Relaxed point defects in Mg7Al22O40 (Cm)

Each is one defect in a periodic cell, named by the atoms that it adds and removes. Nearby atoms may have rearranged, and its site needn't be the most stable one. Unless it was free, the lattice is the bulk crystal's, which may come from another functional.

One interstitial Br atom (Al66BrMg21O120, charge +2, atomic moments summing to 0.9 μB), loosely relaxed in r2SCAN:
208
Lattice="9.8203 0 0.0034 4.9101 8.517 0.0017 -3.3578 0 23.1524" pbc="T T T"
Mg 4.93 2.833 0.009
Mg 9.84 5.672 0.007
Mg 4.93 8.513 0.003
O 4.057 1.268 0.789
O 8.966 1.557 0.79
O 6.741 2.832 0.774
O 8.968 4.109 0.793
O 4.057 4.399 0.785
O 11.651 5.673 0.771
O 4.058 6.95 0.789
O 8.966 7.234 0.789
O 6.74 8.509 0.77
O 1.676 2.833 0.917
O 6.586 5.671 0.923
O 11.494 8.511 0.924
Al 2.493 1.406 1.837
Al 7.402 1.418 1.843
Al 9.852 2.832 1.848
Al 7.402 4.244 1.842
Al 2.493 4.258 1.836
Al 4.941 5.671 1.846
Al 7.402 7.096 1.841
Al 12.312 7.085 1.842
Al 9.851 8.508 1.849
O 8.21 2.83 2.849
O 3.301 5.671 2.842
O 8.21 8.507 2.846
O 5.849 1.254 3.012
O 0.94 1.565 2.997
O 3.128 2.831 3.005
O 10.762 4.095 3.004
O 5.848 4.402 3.007
O 8.034 5.668 3.012
O 5.85 6.932 3.01
O 10.758 7.242 3.009
O 12.943 8.509 3.013
Mg 4.941 2.829 3.575
Mg 9.85 5.665 3.57
Mg 4.94 8.509 3.564
Al 1.662 2.827 4.14
Al 6.573 5.663 4.152
Al 11.482 8.504 4.154
Mg 8.191 2.82 4.74
Mg 3.287 5.667 4.73
Mg 8.195 8.495 4.735
O 2.378 1.556 5.45
O 10.008 2.822 5.449
O 7.285 1.252 5.478
O 2.383 4.092 5.457
O 7.287 4.389 5.474
O 5.098 5.658 5.464
O 7.291 6.922 5.471
O 12.199 7.234 5.467
O 10.007 8.498 5.467
O 4.94 2.823 5.601
O 9.839 5.652 5.589
O 4.927 8.503 5.581
Al 0.827 1.414 6.474
Al 5.74 1.386 6.501
Al 3.273 2.82 6.48
Al 10.648 4.226 6.481
Al 5.745 4.254 6.499
Al 8.186 5.649 6.506
Al 5.74 7.069 6.483
Al 10.651 7.083 6.486
Al 13.099 8.503 6.501
O 9.055 1.317 7.614
O 4.114 1.485 7.592
O 1.639 2.825 7.569
O 4.128 4.153 7.61
O 9.05 4.318 7.617
O 6.549 5.65 7.608
O 11.383 5.659 7.635
O 9.051 6.975 7.603
O 4.142 7.175 7.594
O 6.469 8.492 7.618
O 11.467 8.487 7.601
O 6.471 2.816 7.683
Al 3.303 5.681 8.239
Al 8.206 8.471 8.228
Al 8.227 2.813 8.305
Al 4.938 2.832 8.865
Al 9.902 5.657 8.894
Al 5.005 8.479 8.878
Al 1.546 2.834 9.368
Al 6.463 5.652 9.437
Al 11.394 8.443 9.417
O 5.412 1.32 9.798
O 0.704 1.379 9.845
O 8.255 0.008 9.933
O 3.278 2.814 9.905
O 5.484 4.232 9.892
O 10.481 4.251 9.869
O 8.23 5.614 9.945
O 5.539 7.076 9.87
O 10.432 7.06 9.887
O 3.313 5.727 9.964
O 8.167 8.406 9.953
O 8.326 2.8 10.052
Al 3.769 1.277 10.956
Al 3.872 4.368 11.01
Al -0.652 1.392 11.075
Al 9.046 4.242 11.08
Al 8.929 7.048 11.086
Al 4.067 7.113 11.091
Br 6.179 2.4 11.855
O 9.622 5.658 12.149
O 4.817 8.484 12.134
O 9.645 8.495 12.146
O 2.473 1.382 12.21
O -0.06 2.849 12.21
O 4.428 2.995 12.152
O 2.451 4.345 12.205
O 4.772 5.671 12.166
O 2.541 7.083 12.195
O 7.432 7.108 12.208
O 7.732 1.335 12.26
O 7.542 4.259 12.311
Al 1.689 2.869 12.789
Al 6.528 5.726 12.78
Al 11.431 8.435 12.78
Al 3.078 5.7 13.295
Al 7.981 8.499 13.293
Al 8.25 2.88 13.441
Al 9.677 5.707 13.918
Al 4.776 8.509 13.903
Al 4.741 2.864 14.041
O 1.613 0.005 14.515
O 6.542 0.034 14.525
O 3.884 1.363 14.475
O -0.969 1.496 14.531
O 3.873 4.351 14.5
O 1.605 5.709 14.513
O 6.543 5.682 14.541
O 3.88 7.047 14.481
O 8.794 7.177 14.484
O 1.641 2.855 14.554
O 6.564 2.873 14.561
O 8.857 4.219 14.551
Mg 4.837 0.01 15.649
Al 2.369 1.45 15.693
Al 7.286 1.414 15.709
Mg -0.044 2.85 15.726
Al 2.37 4.253 15.703
Al 7.282 4.299 15.718
Mg 4.837 5.702 15.656
Al 2.373 7.132 15.687
Al 7.28 7.088 15.691
O -1.847 0.012 16.707
O 3.12 0.011 16.696
O 3.086 2.848 16.707
O 8.035 2.852 16.725
O 3.116 5.695 16.702
O 7.975 5.694 16.719
O 5.803 1.316 16.753
O 0.916 1.542 16.781
O 0.916 4.158 16.786
O 5.799 4.39 16.761
O 5.808 6.994 16.757
O 10.717 7.23 16.75
Mg -0.029 0.009 17.449
Mg 4.891 2.851 17.47
Mg 9.795 5.696 17.452
Al 6.456 0.008 17.953
Al 1.572 2.847 17.968
Al 6.454 5.693 17.957
Al 3.145 0.007 18.529
Al 3.146 5.686 18.533
Al 8.059 2.848 18.553
O 4.884 0.005 19.103
O 7.199 1.37 19.088
O 2.299 1.482 19.095
O -0.02 2.845 19.114
O 2.302 4.208 19.097
O 7.197 4.323 19.09
O 4.884 5.686 19.108
O 7.2 7.051 19.088
O 2.287 7.159 19.081
O 0.04 0.006 19.344
O 9.861 5.682 19.347
O 4.95 2.843 19.357
Mg -1.674 0.002 20.327
Mg 3.239 2.843 20.343
Mg 8.146 5.684 20.332
Al 0.749 1.393 20.353
Al 5.659 1.452 20.355
Al 5.66 4.232 20.357
Al 0.749 4.292 20.352
Al 5.657 7.132 20.351
Al 10.569 7.07 20.353
O 6.399 0.002 21.219
O 1.488 2.842 21.224
O 6.399 5.683 21.221
O 1.462 0.002 21.454
O -0.706 1.304 21.519
O 4.206 1.534 21.524
O 6.376 2.84 21.458
O 4.209 4.145 21.528
O 9.113 4.376 21.519
O 1.464 5.681 21.453
O 9.116 6.985 21.521
O 4.203 7.213 21.517
Mg 3.264 0 22.121
Mg 8.178 2.84 22.122
Mg 3.265 5.678 22.121
Al 4.874 2.836 22.663
Al 9.782 5.678 22.659
Al 4.87 8.514 22.659
